Relaxed surfaces of Cd2CSiAs4 (I-4)

Miller indices refer to the conventional cell with roughly a = 5.8 Å, c = 10.2 Å. A slab's termination, or an adsorbate's site, needn't be the most stable one. Unless it was free, the lattice is the bulk crystal's, which may come from another functional.

A (102) slab (24 As, 6 C, 12 Cd and 6 Si atoms), relaxed in r2SCAN+rVV10 with the first 16 atoms held:
48
Lattice="5.8014 0 0 0 15.2779 0 0 0 24.3241" pbc="T T F"
As 1.273 3.16 10.964
As 1.824 6.958 11.242
Cd 2.901 1.03 11.282
Si 2.901 4.85 11.282
C 2.901 8.669 11.282
Cd 2.901 12.489 11.282
As 1.628 10.231 11.451
As 1.077 14.328 11.473
As 4.174 8.596 12.851
As 4.725 12.394 13.129
Cd 0 2.647 13.169
Cd 0 6.466 13.169
Si 0 10.286 13.169
C 0 14.105 13.169
As 4.528 0.389 13.338
As 3.977 4.486 13.36
As 1.309 7.576 6.816
As 1.768 11.374 7.292
As 0.683 3.384 7.478
As 1.566 14.417 7.684
Cd 2.519 1.611 7.844
Cd 2.434 5.327 7.836
Si 2.388 9.205 7.928
C 2.634 12.866 8.175
As 4.288 12.873 9.061
Cd 0.144 7.013 9.169
As 4.665 1.533 9.318
Cd 0.019 10.702 9.33
C 5.798 3.21 9.38
Si 5.768 14.741 9.419
As 4.54 4.804 9.53
As 3.974 8.803 9.597
As 1.237 14.084 14.825
As 1.84 2.545 15.007
C 2.937 4.206 15.026
Cd 2.887 8.093 15.073
Cd 2.86 11.976 15.131
Si 2.986 0.447 15.152
As 1.029 9.913 15.239
Si 5.554 6.184 15.839
As 2.088 5.751 15.918
C 5.331 9.724 16.457
Cd 5.606 1.889 16.582
As 4.147 4.421 16.669
Cd 5.203 13.481 16.677
As 4.768 8.048 17.142
As 4.325 11.103 17.286
As 3.719 0.268 17.354

A (110) slab (12 As, 3 C, 6 Cd and 3 Si atoms), relaxed in r2SCAN+rVV10 with the first 8 atoms held:
24
Lattice="6.4441 0 0 -1.2213 6.3273 0 0 0 25.1641" pbc="T T F"
As 0.672 2.61 11.292
Cd 0 0 11.431
C 2.611 3.164 11.431
As 2.787 5.173 11.57
As 3.405 2.329 13.092
Si 3.222 0 13.482
Cd -0.611 3.164 13.482
As -0.251 5.706 13.872
As 3.176 5.898 6.889
As -0.166 2.053 7.347
Cd 2.31 3.417 7.622
C 5.951 0.111 7.808
As -0.474 5.552 8.947
Cd 2.028 6.325 9.311
Si 5.823 3.2 9.367
As 3.592 2.543 9.802
As 3.274 5.794 15.381
C -0.003 0.015 15.527
Cd 2.743 3.148 15.619
As 0.251 2.012 15.696
Si 5.306 3.209 17.13
As -0.709 5.559 17.327
Cd 2.985 0.268 17.374
As 3.453 2.681 18.272

A (101) slab (12 As, 3 C, 6 Cd and 3 Si atoms), relaxed in r2SCAN+rVV10 with the first 8 atoms held:
24
Lattice="5.8014 0 0 -2.9007 5.7543 0 0 0 28.5117" pbc="T T F"
As -1.273 2.898 12.2
C 0 1.368 12.554
As 1.824 5.493 13.076
Si 2.901 3.514 13.806
As 1.273 1.813 14.06
Cd 0 5.66 15.059
As -1.824 3.851 15.888
Cd 0 2.051 16.311
As 2.078 0.59 7.731
As -1.057 3.015 7.936
C -0.137 4.659 8.384
Si -0.004 1.002 8.825
As 1.651 4.726 8.978
Cd 2.99 2.536 9.885
As 1.077 1.019 10.911
Cd 0.088 4.924 11.191
As 1.607 5.727 17.192
C 2.912 4.225 17.565
As 1.856 2.591 18.131
Si 2.99 0.622 18.903
As -1.622 4.663 19.1
Cd -0.243 2.481 19.911
Cd 2.056 4.484 20.688
As 3.698 0.994 21.105

A (114) slab (20 As, 5 C, 10 Cd and 5 Si atoms), relaxed in r2SCAN+rVV10 with the first 16 atoms held:
40
Lattice="8.2044 0 0 4.1022 9.5922 0 0 0 24.3868" pbc="T T F"
Si 6.153 5.617 10.664
Cd 10.255 5.617 10.664
As 9.866 8.184 10.677
As 6.543 7.947 10.821
As 8.343 1.746 11.441
Cd 4.102 8.658 11.727
C 8.204 8.658 11.727
As 3.963 1.08 11.845
Si 2.051 2.108 12.79
Cd 6.153 2.108 12.79
As 5.764 4.676 12.802
As 2.441 4.438 12.946
As 8.343 7.83 13.566
C 4.102 5.15 13.852
Cd 8.204 5.15 13.852
As 3.963 7.163 13.97
As 8.47 8.765 6.886
As 3.771 8.383 7.436
Cd 8.19 6.468 7.975
As 1.391 2.213 8.201
C 4.136 6.986 8.429
As 6.414 2.043 8.496
Cd 6.338 9.305 8.473
Si 9.988 9.326 8.586
As 4.331 5.35 9.132
Cd 3.794 2.268 9.395
C 8.12 2.505 9.574
As 8.057 4.519 9.733
As 1.625 1.039 14.907
Si 10.223 8.095 14.962
As 6.564 0.875 15.083
Cd 6.153 8.021 15.124
Cd 4.127 1.791 15.509
C 8.196 1.714 15.7
As 4.439 4.393 15.694
Si 6.735 5.026 16.103
Cd 10.224 4.986 16.538
As 8.215 3.239 16.732
As 9.521 7.383 17.132
As 7.073 6.989 17.359

A (101) slab (24 As, 6 C, 12 Cd and 6 Si atoms), relaxed in r2SCAN+rVV10 with the first 20 atoms held:
48
Lattice="5.8014 0 0 0 11.5086 0 0 0 29.4111" pbc="T T F"
As 1.077 1.022 11.777
As 3.977 6.776 11.777
Cd 0 4.976 12.2
Cd 2.901 10.73 12.2
As 4.528 2.898 13.1
As 1.628 8.652 13.1
C 0 1.368 13.453
C 2.901 7.122 13.453
As 1.824 5.493 13.976
As 4.725 11.247 13.976
Si 2.901 3.514 14.706
Si 0 9.268 14.706
As 1.273 1.813 14.959
As 4.174 7.567 14.959
Cd 0 5.66 15.958
Cd 2.901 11.414 15.958
As 3.977 3.851 16.787
As 1.077 9.606 16.787
Cd 0 2.051 17.211
Cd 2.901 7.806 17.211
Cd 2.563 2.447 7.962
As 1.573 0.048 8.065
As 1.883 8.571 8.638
As 5.092 6.205 8.775
C 2.748 10.228 8.927
As 4.901 2.923 9.12
As 1.818 4.582 9.348
Si 5.776 0.831 9.729
Si 2.95 6.636 9.684
C 5.729 4.621 9.761
As 4.298 10.487 9.991
Cd 0.055 8.34 10.666
Cd 2.887 2.841 11.057
As 1.592 5.693 17.964
As 4.516 11.479 18.113
C 2.849 4.249 18.465
C 0.037 9.97 18.48
As 1.76 2.631 19.058
As 4.892 8.292 19.065
Si 2.978 0.697 19.792
Si 0.26 6.294 19.781
As 1.38 10.391 19.958
As 3.945 4.909 20.097
Cd 5.406 2.737 20.742
Cd 2.811 8.297 20.68
As 1.898 6.007 21.495
Cd 5.323 10.941 21.584
As 3.581 1.165 22.019

A (101) slab (24 As, 6 C, 12 Cd and 6 Si atoms), relaxed in r2SCAN+rVV10 with the first 20 atoms held:
48
Lattice="5.8014 0 0 0 11.5086 0 0 0 29.4111" pbc="T T F"
As 1.077 1.022 11.777
As 3.977 6.776 11.777
Cd 0 4.976 12.2
Cd 2.901 10.73 12.2
As 4.528 2.898 13.1
As 1.628 8.652 13.1
C 0 1.368 13.453
C 2.901 7.122 13.453
As 1.824 5.493 13.976
As 4.725 11.247 13.976
Si 2.901 3.514 14.706
Si 0 9.268 14.706
As 1.273 1.813 14.959
As 4.174 7.567 14.959
Cd 0 5.66 15.958
Cd 2.901 11.414 15.958
As 3.977 3.851 16.787
As 1.077 9.606 16.787
Cd 0 2.051 17.211
Cd 2.901 7.806 17.211
Cd 2.568 2.442 7.954
As 1.562 0.05 8.055
As 1.866 8.582 8.65
As 5.078 6.233 8.761
C 2.739 10.24 8.932
As 4.875 2.931 9.137
As 1.811 4.587 9.336
Si 5.78 0.839 9.726
C 5.72 4.632 9.691
Si 2.942 6.647 9.686
As 4.293 10.499 9.984
Cd 0.062 8.36 10.702
Cd 2.862 2.857 11.079
As 1.591 5.7 17.976
As 4.529 11.476 18.096
C 2.857 4.246 18.47
C 0.022 9.961 18.472
As 1.787 2.607 19.034
As 4.832 8.291 19.046
Si 0.139 6.257 19.732
Si 3 0.679 19.78
As 1.406 10.354 19.931
As 3.94 4.877 20.103
Cd 2.718 8.134 20.64
Cd 5.442 2.765 20.694
As 1.53 6.039 21.589
Cd 5.452 11.068 21.589
As 3.611 1.176 21.998

A (121) slab (40 As, 10 C, 20 Cd and 10 Si atoms), relaxed in r2SCAN+rVV10 with the first 28 atoms held:
80
Lattice="10.4325 0 0 -1.7174 12.7732 0 0 0 26.9551" pbc="T T F"
As 10.14 0.138 11.625
Cd 5.216 1.317 11.583
As 5.594 5.42 11.61
As 9.281 6.524 11.625
Cd 4.358 7.704 11.583
As 4.736 11.807 11.61
As 2.702 1.342 12.234
Cd 8.82 2.418 12.211
As 1.843 7.729 12.234
Cd 7.961 8.805 12.211
Si 1.99 3.519 12.838
Si 1.132 9.905 12.838
As 6.41 2.772 13.374
As 5.551 9.158 13.374
C 5.593 4.619 13.466
C 4.735 11.006 13.466
As 0.001 3.436 14.12
As 3.688 4.54 14.136
Cd 9.197 5.72 14.093
As -0.858 9.822 14.12
As 2.829 10.927 14.136
Cd 8.338 12.106 14.093
Cd 3.226 0.434 14.721
As 6.682 5.745 14.744
Cd 2.367 6.82 14.721
As 5.824 12.131 14.744
Si 6.829 1.534 15.349
Si 5.971 7.921 15.349
As 4.564 5.734 7.559
Si 3.884 0.419 7.897
Cd 8.649 12.054 8.084
As 6.66 6.858 8.341
As 7.645 0.154 8.394
Si 3.064 7.24 8.425
As 0.724 7.079 8.924
Cd -0.379 9.549 8.881
As 1.808 0.914 9.048
As 5.145 2.131 8.962
C 6.998 1.9 9.051
C 6.032 8.496 9.179
As 4.215 9.028 9.188
Cd 0.309 3.021 9.315
Cd 3.005 11.393 9.518
As 8.217 3.255 9.693
As 7.423 9.649 9.718
Cd 3.967 4.397 9.793
Si 7.551 5.482 10.287
Si 6.717 11.86 10.354
As 1.537 4.743 10.849
C 0.742 6.622 10.931
As 0.674 11.092 10.866
C 1.612 0.192 10.969
As 0.822 0.764 15.855
As 0.018 7.113 15.895
C -0.805 8.981 15.937
C 0.017 2.603 15.969
As 4.768 1.584 16.509
As 7.697 8.982 16.59
Cd 2.873 10.202 16.647
As 8.523 2.588 16.651
Cd 3.485 3.86 16.688
As 4.009 7.808 16.698
As 0.225 10.218 17.17
Cd 6.665 11.366 17.152
Cd 7.277 4.908 17.355
As 1.012 3.517 17.461
Si 0.331 5.749 17.885
Si -0.685 12.332 17.894
C 3.883 6.447 18.076
C 4.607 0.78 18.263
As 4.967 5.053 18.661
Cd 8.145 7.675 18.718
Cd 8.202 1.138 18.801
Cd 0.918 8.539 19.007
As 3.188 11.693 18.995
As 2.273 6.365 19.245
As 2.915 0.392 19.263
As 8 11.904 19.37
As 9.058 5.496 19.474
As 5.76 1.083 19.833

A (323) slab (32 As, 8 C, 16 Cd and 8 Si atoms), relaxed in r2SCAN+rVV10 with the first 24 atoms held:
64
Lattice="10.4325 0 0 -3.1217 11.0771 0 0 0 25.597" pbc="T T F"
Si -1.132 10.928 10.808
As 9.527 2.957 11.086
C 8.82 1.065 11.17
Cd 5.216 2.279 11.532
As 6.146 4.7 11.676
As 3.042 5.775 11.702
As -0.972 6.761 11.663
Cd 1.613 3.493 11.894
Si 8.442 4.707 12.256
As 5.546 7.813 12.533
C 4.839 5.921 12.618
Cd 1.236 7.135 12.979
As 8.602 0.541 13.111
As 2.166 9.556 13.124
As -0.938 10.631 13.15
Cd 8.065 8.35 13.341
Si 4.462 9.564 13.703
As 4.688 1.593 13.981
C 0.859 10.778 14.065
Cd 0.377 0.915 14.427
As 1.307 3.336 14.571
As 8.636 4.411 14.597
As 4.621 5.398 14.558
Cd 7.206 2.129 14.789
As 1.682 2.491 6.99
As 7.837 3.751 7.211
As 4.686 1.443 7.305
As 3.745 4.469 7.929
Cd 0.423 0.614 8.066
Cd 1.799 9.998 8.083
Si 6.763 2.095 8.237
C 3.232 2.501 8.321
Cd -0.282 3.622 8.497
As 8.212 7.527 8.472
As 3.722 8.097 8.476
As 0.54 6.121 8.655
Cd 6.136 4.928 8.993
As -0.5 9.122 9.29
Si 2.775 6.098 9.355
C -0.725 7.162 9.765
Cd 6.06 8.204 9.875
As 7.09 0.884 10.205
As 3.004 1.947 10.222
As 6.931 10.774 10.342
Cd 3.218 9.397 10.685
Si 3.635 3.35 15.248
As 0.543 6.48 15.517
C -0.082 4.519 15.6
Cd 6.837 5.966 15.683
Cd 3.08 7.026 15.934
As 7.855 8.294 15.991
As 0.669 10.151 15.988
As 4.763 9.297 16.056
C 6.653 9.67 16.411
Cd 2.937 10.939 16.941
Si 8.583 1.816 17.018
Si -0.4 8.223 16.981
Cd 2.573 1.157 17.103
As 10.336 0.22 17.186
As -0.718 3.882 17.522
As 4.058 3.45 17.629
C 6.021 3.156 17.906
As 7.157 4.646 17.901
As 6.82 1.579 18.667

A (102) slab (48 As, 12 C, 24 Cd and 12 Si atoms), relaxed in r2SCAN+rVV10 with the first 34 atoms held:
96
Lattice="5.8014 0 0 0 30.5559 0 0 0 25.7026" pbc="T T F"
As 1.273 3.16 10.964
As 1.273 18.438 10.964
As 1.824 6.958 11.242
As 1.824 22.236 11.242
Cd 2.901 1.03 11.282
Si 2.901 4.85 11.282
C 2.901 8.669 11.282
Cd 2.901 12.489 11.282
Cd 2.901 16.308 11.282
Si 2.901 20.128 11.282
C 2.901 23.947 11.282
Cd 2.901 27.767 11.282
As 1.628 10.231 11.451
As 1.077 14.328 11.473
As 1.628 25.509 11.451
As 1.077 29.606 11.473
As 4.174 8.596 12.851
As 4.174 23.874 12.851
As 4.725 12.394 13.129
As 4.725 27.672 13.129
Cd 0 2.647 13.169
Cd 0 6.466 13.169
Si 0 10.286 13.169
C 0 14.105 13.169
Cd 0 17.925 13.169
Cd 0 21.744 13.169
Si 0 25.564 13.169
C 0 29.383 13.169
As 4.528 0.389 13.338
As 4.528 15.667 13.338
As 3.977 4.486 13.36
As 3.977 19.764 13.36
As 1.273 14.032 14.738
As 1.273 29.31 14.738
As 1.31 7.576 6.832
As 1.787 26.65 7.168
As 1.769 11.392 7.258
As 0.685 3.356 7.475
As 0.633 18.718 7.458
As 1.516 14.415 7.599
As 1.582 29.628 7.604
Cd 2.527 1.576 7.834
Cd 2.431 5.314 7.837
Cd 2.481 16.837 7.848
Si 2.372 9.223 7.943
C 2.707 28.102 8.038
C 2.637 12.898 8.099
Cd 2.679 20.073 8.085
Si 2.039 24.461 8.05
As 4.249 12.917 9.071
Cd 0.292 22.622 9.077
As 4.281 28.131 9.088
Cd 0.128 7.016 9.18
As 4.677 1.495 9.319
Cd 0.012 10.747 9.325
As 4.66 16.86 9.31
Cd 0.026 26.004 9.319
C 5.795 3.193 9.373
Si 5.769 14.761 9.402
C 0.006 18.537 9.387
Si 0.009 29.98 9.384
As 4.537 4.794 9.523
As 3.851 24.173 9.528
As 3.976 8.826 9.599
As 4.71 20.228 9.654
As 1.845 2.508 15.018
C 2.936 4.18 15.025
As 1.799 17.823 15.043
C 2.861 19.533 15.027
Cd 2.849 27.218 14.979
Si 2.991 0.407 15.145
Cd 2.895 8.061 15.074
Cd 2.874 11.932 15.136
Si 2.969 15.728 15.148
As 1.036 9.88 15.232
As 1.725 21.191 15.163
Cd 3.076 23.425 15.238
As 1.072 25.169 15.199
Si 5.546 6.16 15.848
As 2.07 5.722 15.907
Si 5.556 21.364 16.317
C 5.342 9.704 16.454
Cd 5.575 1.872 16.582
Cd 5.261 13.481 16.612
Cd 5.412 17.4 16.559
As 4.15 4.384 16.663
As 3.962 19.68 16.748
C 5.66 25.126 16.747
Cd 5.393 28.698 16.729
As 4.763 8.03 17.138
As 4.071 26.297 17.245
As 3.762 0.131 17.327
As 4.367 11.102 17.276
As 3.742 15.488 17.311
As 4.805 23.367 17.25
As 0.468 26.35 18.207

A (132) slab (28 As, 7 C, 14 Cd and 7 Si atoms), relaxed in r2SCAN+rVV10 with the first 18 atoms held:
56
Lattice="6.4441 0 0 -2.4425 15.0814 0 0 0 26.4844" pbc="T T F"
As 2.436 5.356 11.793
As 1.641 8.543 11.873
As 3.039 1.606 12.41
As 0.718 12.544 12.353
Cd 0.611 0.693 12.538
Cd 0 4.463 12.538
Si -0.611 8.234 12.538
C -1.221 12.004 12.538
As -1.397 10.242 13.514
As 4.252 13.429 13.594
As 5.772 2.348 14.074
As -0.794 6.492 14.131
C 3.833 1.809 14.259
Cd 3.222 5.579 14.259
Cd 2.611 9.349 14.259
Si 2.001 13.12 14.259
As 3.657 0.047 15.235
As 2.862 3.234 15.315
Cd 5.395 3.064 7.295
As 3.458 12.528 7.402
Cd 3.254 4.744 7.942
Si 2.713 8.92 7.893
C 1.638 12.28 8.083
As 1 10.474 8.239
As 0.634 13.881 8.239
Cd -1.627 10.319 8.415
As 2.023 2.435 8.881
As 1.91 6.892 8.901
Si -1.67 13.589 9.098
C 0.047 2.235 9.193
Cd -0.595 6.027 9.274
As 6.25 0.467 10.038
As 5.522 3.607 10.243
As 4.464 7.826 10.562
As 4.459 11.848 10.687
Si 3.178 3.328 10.773
C 2.588 7.086 10.827
Cd 1.996 10.87 10.784
Cd 1.371 14.702 10.772
As 1.861 7.31 15.604
As 1.567 11.3 15.734
Cd -1.294 14.608 15.828
Si 0.639 2.768 16.045
C 0.006 6.72 15.972
Cd -0.843 10.261 16.095
As 0.155 4.984 17.08
As -0.965 7.908 17.328
Cd 3.969 4.325 17.519
C 2.361 11.26 17.502
Cd 2.604 14.887 17.468
Si 3.049 7.56 17.578
As 0.707 1.275 17.82
As 4.198 11.339 18.286
As 2.039 5.649 18.733
As 2.417 9.67 18.745
As 2.208 12.678 18.875

A (231) slab (56 As, 14 C, 28 Cd and 14 Si atoms), relaxed in r2SCAN+rVV10 with the first 40 atoms held:
112
Lattice="12.8881 0 0 0.1689 16.3414 0 0 0 25.4983" pbc="T T F"
Si 5.833 3.577 10.9
Si 12.277 3.577 10.9
As 3.826 11.299 10.873
As 10.27 11.299 10.873
Cd 1.39 10.217 11.297
Cd 7.834 10.217 11.297
Cd 3.222 0.515 11.694
Cd 9.666 0.515 11.694
As 5.65 1.421 11.862
As 12.094 1.421 11.862
As 3.031 14.297 11.955
As 9.475 14.297 11.955
C 5.223 7.154 12.091
C 11.667 7.154 12.091
As 0.718 7.725 12.087
As 7.162 7.725 12.087
As 5.047 5.175 12.461
As 11.491 5.175 12.461
Si 0.78 13.794 12.488
Si 7.224 13.794 12.488
Cd 2.611 4.092 12.885
Cd 9.055 4.092 12.885
Cd 4.612 10.732 13.282
Cd 11.056 10.732 13.282
As 4.252 8.173 13.543
As 10.696 8.173 13.543
As 0.596 11.638 13.45
As 7.041 11.638 13.45
C 6.444 1.03 13.679
C 12.888 1.03 13.679
As 1.94 1.6 13.675
As 8.384 1.6 13.675
As 6.437 15.391 14.049
As 12.881 15.391 14.049
Si 2.001 7.669 14.077
Si 8.445 7.669 14.077
Cd 4.002 14.309 14.474
Cd 10.446 14.309 14.474
Cd 5.833 4.607 14.871
Cd 12.277 4.607 14.871
As 7.465 6.967 7.246
Cd 4.897 7.39 7.276
As 9.817 8.977 7.386
As 3.266 9.48 7.407
As 1.251 6.93 7.479
As 5.229 1.122 7.812
C 7.997 8.664 7.927
Si 10.512 15.963 7.894
C 1.536 8.721 7.997
Cd 11.774 6.101 8.437
As 3.632 13.65 8.522
As 10.052 13.676 8.535
Si 3.754 16.058 8.528
As 0.414 10.098 8.719
As 6.917 10.089 8.709
Cd 7.734 12.565 8.712
As 4.352 3.201 8.843
Cd 1.203 12.623 8.83
As 11.056 3.349 8.866
As 8.842 0.993 9.131
As 1.872 0.994 9.344
Si 11.013 9.682 9.292
Si 4.641 9.669 9.364
Cd 12.252 0.008 9.549
C 2.607 2.717 9.51
C 9.258 2.795 9.469
Cd 8.187 6.671 9.827
Cd 6.69 16.252 9.883
Cd 2.069 6.724 10.041
As 4.557 7.463 10.226
As 1.637 4.109 10.368
As 8.123 4.073 10.369
As 10.726 7.589 10.354
As 6.04 13.733 10.448
C 4.057 13.277 10.486
C 10.479 13.262 10.495
As 12.429 13.814 10.496
As 8.321 5.465 15.041
As 5.362 2.008 15.054
As 11.814 1.988 15.081
As 1.878 5.505 15.106
C 1.413 11.173 15.209
C 7.843 11.184 15.27
As 3.326 11.827 15.259
As 9.765 11.794 15.285
Si 3.169 1.329 15.704
Si 9.61 1.297 15.697
As 1.285 9.189 15.679
As 7.574 9.209 15.66
Cd 11.737 8.048 16.053
Cd 4.975 8.218 16.234
Cd 1.245 14.673 16.232
Cd 7.605 14.558 16.267
C 3.196 4.937 16.388
C 9.32 4.983 16.685
As 0.507 12.095 16.767
As 9.891 15.631 16.819
As 3.515 15.669 16.836
Si 11.245 11.03 16.903
Si 4.796 11.119 16.922
As 7.007 12.014 16.909
Cd 6.943 2.271 17.054
Cd 0.485 2.584 17.052
As 4.728 5.724 17.116
As 11.219 5.621 17.188
As 2.998 3.176 17.306
As 9.368 3.058 17.366
Cd 9.039 8.415 17.665
Cd 1.874 10.178 18.144
As 9.121 5.892 18.437
As 11.285 9.503 18.503
As 4.393 9.709 18.622

A (111) slab (24 As, 6 C, 12 Cd and 6 Si atoms), relaxed in r2SCAN+rVV10 with the first 18 atoms held:
48
Lattice="8.2044 0 0 -4.1022 10.7526 0 0 0 25.4992" pbc="T T F"
As 1.661 3.59 10.725
As 6.543 3.484 10.982
C 0 4.594 11.29
Cd 4.102 4.594 11.29
As 4.241 0.423 11.366
As 8.066 0.126 12.087
Cd 2.051 1.514 12.238
Si 6.153 1.514 12.238
As -2.441 8.183 12.621
As 2.441 8.077 12.878
Cd 0 9.188 13.186
C 4.102 9.188 13.186
As 0.139 5.017 13.262
As 3.963 4.72 13.983
Cd -2.051 6.108 14.134
Si 2.051 6.108 14.134
As 5.764 2.025 14.517
As 2.441 1.919 14.774
As 0.104 2.973 6.866
As 3.811 3.989 7.485
As 3.478 1.38 8.003
Cd -1.169 4.864 8.077
Si 1.786 3.084 8.441
As 1.549 9.974 8.438
C 4.862 5.171 8.452
Cd 6.762 1.776 8.613
As -1.544 9.463 8.796
C 4.057 0.03 9.423
As 4.262 6.64 9.421
Cd 4.145 10.156 9.551
As -0.106 6.247 10.096
Cd 1.955 7.957 10.208
Si -1.99 7.687 10.352
Cd 0.01 3.083 15.046
C 4.117 3.032 15.078
As 4.091 9.848 15.074
As -0.138 9.429 15.993
Si 1.886 0.033 16.165
As 1.567 6.568 16.43
Cd 4.123 7.579 16.363
C -0.143 7.549 16.493
Cd 6.137 0.312 16.599
Si -1.474 4.137 16.973
As -1.642 6.539 17.027
As 4.522 3.197 17.054
Cd 2.037 4.092 17.483
As 0.269 0.581 18.034
As -0.041 2.973 18.586

A (134) slab (32 As, 8 C, 16 Cd and 8 Si atoms), relaxed in r2SCAN+rVV10 with the first 24 atoms held:
64
Lattice="6.4441 0 0 1.2213 17.5864 0 0 0 25.8884" pbc="T T F"
Cd 4.443 0.363 10.88
Si 1.832 9.156 10.88
As 5.229 2.821 11.169
As 6.024 9.743 11.319
Cd 5.054 7.242 11.618
C 2.443 16.035 11.618
As 2.015 0.299 11.799
As 6.947 16.105 12.184
Cd 1.832 5.328 12.356
Si 5.665 14.122 12.356
As 2.618 7.787 12.645
As 3.413 14.709 12.795
C 5.054 3.415 13.094
Cd 2.443 12.208 13.094
As 5.848 5.265 13.275
As 3.114 3.484 13.66
Si 1.832 1.501 13.832
Cd 5.665 10.294 13.832
As 6.451 12.753 14.121
As 6.024 2.088 14.271
C 2.443 8.38 14.569
Cd 6.275 17.174 14.569
As 3.236 10.231 14.751
As 6.947 8.45 15.136
As 2.338 1.41 7.5
As 6.3 16.998 7.608
As 5.32 2.594 7.726
C 4.153 1.072 7.874
Cd 0.913 9.824 7.989
As 5.016 10.859 8.07
Cd 4.663 8.266 8.289
Si 1.993 17.474 8.47
As 2.151 7.727 8.932
C 1.24 6.049 9.096
As 5.782 6.134 9.199
Si 4.494 4.126 9.328
Cd 5.288 15.326 9.319
Cd 1.9 13.106 9.615
As 2.724 15.58 9.674
Cd 1.032 2.139 9.923
As 2.21 4.588 9.853
C 5.075 11.054 10.095
As 5.867 12.912 10.319
As 3.144 11.132 10.655
Si 5.756 6.374 15.378
Cd 3.278 15.077 15.39
As 2.55 0.052 15.473
As 3.394 6.882 15.631
Cd 2.095 4.451 15.976
C 6.338 13.333 16.046
As 7.218 15.128 16.158
Cd 5.409 2.898 16.802
Si 3.161 11.455 16.824
As 4.524 13.432 16.889
C 2.25 0.736 17.27
As 6.428 5.283 17.305
Cd 6.163 9.984 17.322
As 1.003 12.288 17.442
Si 6.593 16.907 17.468
Cd 3.314 8.227 17.767
As 0.433 0.96 18.023
As 3.188 2.269 18.145
As 4.596 17.446 18.685
As 3.939 10.387 18.801
